Relaxed structures: Fm-3m RbI(110) on P42/mnm TiO2(110)

3 cells of RbI(110) on 6 of TiO2(110), with [1-1-2] along [001]; the film is strained by +2.4% and −1.0% in the plane and −0.8% along its normal. The learned potential PET-MAD placed the film on the substrate, for up to three pairs of terminations. DFT then relaxed up to 6 Å on each side of the interface, with the rest of the substrate held and the rest of the film rigid, and the same atoms of each slab alone.

The interface (21 I, 144 O, 21 Rb and 72 Ti atoms), relaxed in r2SCAN+rVV10:
258
Lattice="8.8722 0 0 0 12.9754 0 0 0 50.4" pbc="T T F"
O 0.01 6.484 7.001
O 2.967 6.484 7.001
O 5.925 6.484 7.001
O 0.01 12.972 7.001
O 2.967 12.972 7.001
O 5.925 12.972 7.001
Ti 1.497 0.003 8.062
Ti 4.454 0.003 8.062
Ti 7.412 0.003 8.062
O 1.484 2.026 8.128
O 4.441 2.026 8.128
O 7.398 2.026 8.128
O 1.485 4.46 8.134
O 4.442 4.46 8.134
O 7.4 4.46 8.134
Ti 1.497 6.491 8.062
Ti 4.454 6.491 8.062
Ti 7.412 6.491 8.062
O 1.484 8.514 8.128
O 4.441 8.514 8.128
O 7.398 8.514 8.128
O 1.485 10.948 8.134
O 4.442 10.948 8.134
O 7.4 10.948 8.134
Ti 0.004 3.245 8.456
Ti 2.961 3.245 8.456
Ti 5.918 3.245 8.456
Ti 0.004 9.732 8.456
Ti 2.961 9.732 8.456
Ti 5.918 9.732 8.456
O 0 0.003 9.539
O 2.957 0.003 9.539
O 5.915 0.003 9.539
O 0 6.491 9.539
O 2.957 6.491 9.539
O 5.915 6.491 9.539
O 0 3.242 10.253
O 2.957 3.242 10.253
O 5.915 3.242 10.253
O 0 9.73 10.253
O 2.957 9.73 10.253
O 5.915 9.73 10.253
Ti 0.012 -0.001 11.391
Ti 2.969 -0.001 11.391
Ti 5.927 -0.001 11.391
Ti 0.012 6.487 11.391
Ti 2.969 6.487 11.391
Ti 5.927 6.487 11.391
O 1.478 1.298 11.5
O 4.436 1.298 11.5
O 7.393 1.298 11.5
O 1.478 5.187 11.5
O 4.435 5.187 11.5
O 7.393 5.187 11.5
O 1.478 7.786 11.5
O 4.436 7.786 11.5
O 7.393 7.786 11.5
O 1.478 11.675 11.5
O 4.435 11.675 11.5
O 7.393 11.675 11.5
Ti 1.478 3.243 11.612
Ti 4.436 3.243 11.612
Ti 7.393 3.243 11.612
Ti 1.478 9.731 11.612
Ti 4.436 9.731 11.612
Ti 7.393 9.731 11.612
O 0 3.244 12.787
O 2.957 3.244 12.787
O 5.915 3.244 12.787
O 0 9.732 12.787
O 2.957 9.732 12.787
O 5.915 9.732 12.787
O 0 0 13.491
O 2.957 0 13.491
O 5.915 0 13.491
O 0 6.488 13.491
O 2.957 6.488 13.491
O 5.915 6.488 13.491
Ti 1.479 0 14.761
Ti 4.436 0 14.761
Ti 7.394 0 14.761
O 1.479 1.974 14.761
O 4.436 1.974 14.761
O 7.394 1.974 14.761
Ti 0 3.244 14.761
Ti 2.957 3.244 14.761
Ti 5.915 3.244 14.761
O 1.479 4.514 14.761
O 4.436 4.514 14.761
O 7.394 4.514 14.761
Ti 1.479 6.488 14.761
Ti 4.436 6.488 14.761
Ti 7.394 6.488 14.761
O 1.479 8.462 14.761
O 4.436 8.462 14.761
O 7.394 8.462 14.761
Ti 0 9.732 14.761
Ti 2.957 9.732 14.761
Ti 5.915 9.732 14.761
O 1.479 11.001 14.761
O 4.436 11.001 14.761
O 7.394 11.001 14.761
O 0 0 16.031
O 2.957 0 16.031
O 5.915 0 16.031
O 0 6.488 16.031
O 2.957 6.488 16.031
O 5.915 6.488 16.031
O 0 3.244 16.735
O 2.957 3.244 16.735
O 5.915 3.244 16.735
O 0 9.732 16.735
O 2.957 9.732 16.735
O 5.915 9.732 16.735
Ti 0 0 18.005
Ti 2.957 0 18.005
Ti 5.915 0 18.005
O 1.479 1.27 18.005
O 4.436 1.27 18.005
O 7.394 1.27 18.005
Ti 1.479 3.244 18.005
Ti 4.436 3.244 18.005
Ti 7.394 3.244 18.005
O 1.479 5.218 18.005
O 4.436 5.218 18.005
O 7.394 5.218 18.005
Ti 0 6.488 18.005
Ti 2.957 6.488 18.005
Ti 5.915 6.488 18.005
O 1.479 7.758 18.005
O 4.436 7.758 18.005
O 7.394 7.758 18.005
Ti 1.479 9.732 18.005
Ti 4.436 9.732 18.005
Ti 7.394 9.732 18.005
O 1.479 11.705 18.005
O 4.436 11.705 18.005
O 7.394 11.705 18.005
O 0 3.244 19.275
O 2.957 3.244 19.275
O 5.915 3.244 19.275
O 0 9.732 19.275
O 2.957 9.732 19.275
O 5.915 9.732 19.275
O 0 0 19.979
O 2.957 0 19.979
O 5.915 0 19.979
O 0 6.488 19.979
O 2.957 6.488 19.979
O 5.915 6.488 19.979
Ti 4.44 6.433 21.115
Ti 7.392 12.923 21.113
O 7.393 1.952 21.243
O 1.479 4.535 21.242
O 4.434 4.531 21.238
Ti 1.448 6.426 21.205
Ti 7.423 6.432 21.221
O 4.434 11.027 21.246
O 7.393 11.02 21.244
Ti 1.51 12.925 21.209
Ti 4.407 12.922 21.214
O 1.478 1.947 21.254
O 4.434 1.948 21.252
Ti 2.962 3.206 21.343
Ti 5.911 3.2 21.333
Ti 8.871 3.193 21.329
O 7.39 4.539 21.251
O 1.481 8.441 21.257
O 4.433 8.44 21.25
O 7.389 8.437 21.264
Ti 2.956 9.682 21.325
Ti 5.917 9.692 21.331
O 1.476 11.025 21.256
Ti 8.871 9.693 21.352
O 5.924 0.006 22.517
O 8.851 0.004 22.5
O 2.96 6.478 22.51
O 5.889 6.479 22.509
O 0.01 6.481 22.553
O 2.961 12.97 22.554
O 0.003 3.245 23.196
O 5.907 3.231 23.198
O 2.958 3.262 23.206
O 2.963 9.727 23.212
O 8.869 9.737 23.218
O 5.904 9.758 23.204
Ti 5.911 0.016 24.306
Ti 2.955 6.492 24.294
Ti 5.918 6.493 24.304
Ti 0.004 12.964 24.284
Ti 2.956 0 24.49
O 7.37 5.262 24.546
Ti 8.859 6.512 24.492
O 7.357 7.744 24.51
O 1.45 11.735 24.546
O 1.446 1.231 24.57
O 4.443 1.229 24.62
Ti 1.477 3.238 24.636
Ti 7.396 3.261 24.624
O 1.493 7.728 24.62
O 4.426 7.714 24.635
Ti 4.431 9.724 24.605
O 4.458 11.754 24.632
O 7.384 11.758 24.649
O 7.4 1.213 24.683
Ti 4.443 3.256 24.667
O 1.491 5.281 24.676
O 4.422 5.276 24.66
Ti 1.486 9.737 24.663
Ti 7.397 9.75 24.661
O 2.942 3.24 25.736
O 5.937 3.241 25.707
O 0.006 3.253 25.742
O 5.907 9.721 25.737
O 2.97 9.741 25.756
O 0.003 9.751 25.764
I 8.287 6.657 27.426
I 2.571 12.905 27.459
Rb 8.043 1.63 27.977
Rb 2.328 4.843 28.025
Rb 4.752 10.056 28.183
I 5.207 3.295 28.829
Rb 0.649 9.804 28.755
I 3.399 7.657 30.336
I 6.876 11.901 30.303
I 0.707 3.273 30.733
Rb 6.672 5.641 30.749
Rb 3.679 1.045 30.833
Rb 8.112 1.146 33.192
I 5.155 3.308 33.192
Rb 2.197 5.471 33.192
I 8.112 7.633 33.192
Rb 5.155 9.796 33.192
I 2.197 11.959 33.192
Rb 3.676 1.146 35.758
I 0.719 3.308 35.758
Rb 6.634 5.471 35.758
I 3.676 7.633 35.758
Rb 0.719 9.796 35.758
I 6.634 11.959 35.758
Rb 8.112 1.146 38.323
I 5.155 3.308 38.323
Rb 2.197 5.471 38.323
I 8.112 7.633 38.323
Rb 5.155 9.796 38.323
I 2.197 11.959 38.323
Rb 3.686 1.143 40.924
I 0.726 3.307 40.934
Rb 6.644 5.468 40.924
I 3.683 7.632 40.934
Rb 0.729 9.793 40.924
I 6.641 11.957 40.934
Rb 8.124 1.144 43.342
Rb 2.209 5.469 43.342
Rb 5.167 9.794 43.342
I 5.162 3.306 43.42
I 8.12 7.631 43.42
I 2.205 11.956 43.42

The strained slab of Fm-3m RbI(110) alone (21 I and 21 Rb atoms), relaxed in r2SCAN+rVV10:
42
Lattice="8.8722 0 0 0 12.9754 0 0 0 28.8" pbc="T T F"
I 5.107 3.289 6.736
I 8.067 7.618 6.741
I 2.151 11.942 6.745
Rb 8.07 1.129 6.816
Rb 2.159 5.452 6.823
Rb 5.11 9.783 6.817
Rb 3.634 1.131 9.228
I 0.669 3.292 9.241
Rb 6.594 5.456 9.22
I 3.634 7.618 9.242
Rb 0.675 9.778 9.231
I 6.585 11.945 9.234
Rb 8.054 1.136 11.837
I 5.096 3.299 11.837
Rb 2.139 5.461 11.837
I 8.054 7.624 11.837
Rb 5.096 9.787 11.837
I 2.139 11.949 11.837
Rb 3.617 1.136 14.402
I 0.66 3.299 14.402
Rb 6.575 5.461 14.402
I 3.617 7.624 14.402
Rb 0.66 9.787 14.402
I 6.575 11.949 14.402
Rb 8.054 1.136 16.968
I 5.096 3.299 16.968
Rb 2.139 5.461 16.968
I 8.054 7.624 16.968
Rb 5.096 9.787 16.968
I 2.139 11.949 16.968
Rb 3.628 1.134 19.568
I 0.667 3.298 19.579
Rb 6.585 5.459 19.568
I 3.624 7.623 19.579
Rb 0.67 9.784 19.568
I 6.582 11.948 19.579
Rb 8.065 1.135 21.987
Rb 2.151 5.46 21.987
Rb 5.108 9.785 21.987
I 5.104 3.297 22.064
I 8.061 7.622 22.064
I 2.146 11.947 22.064
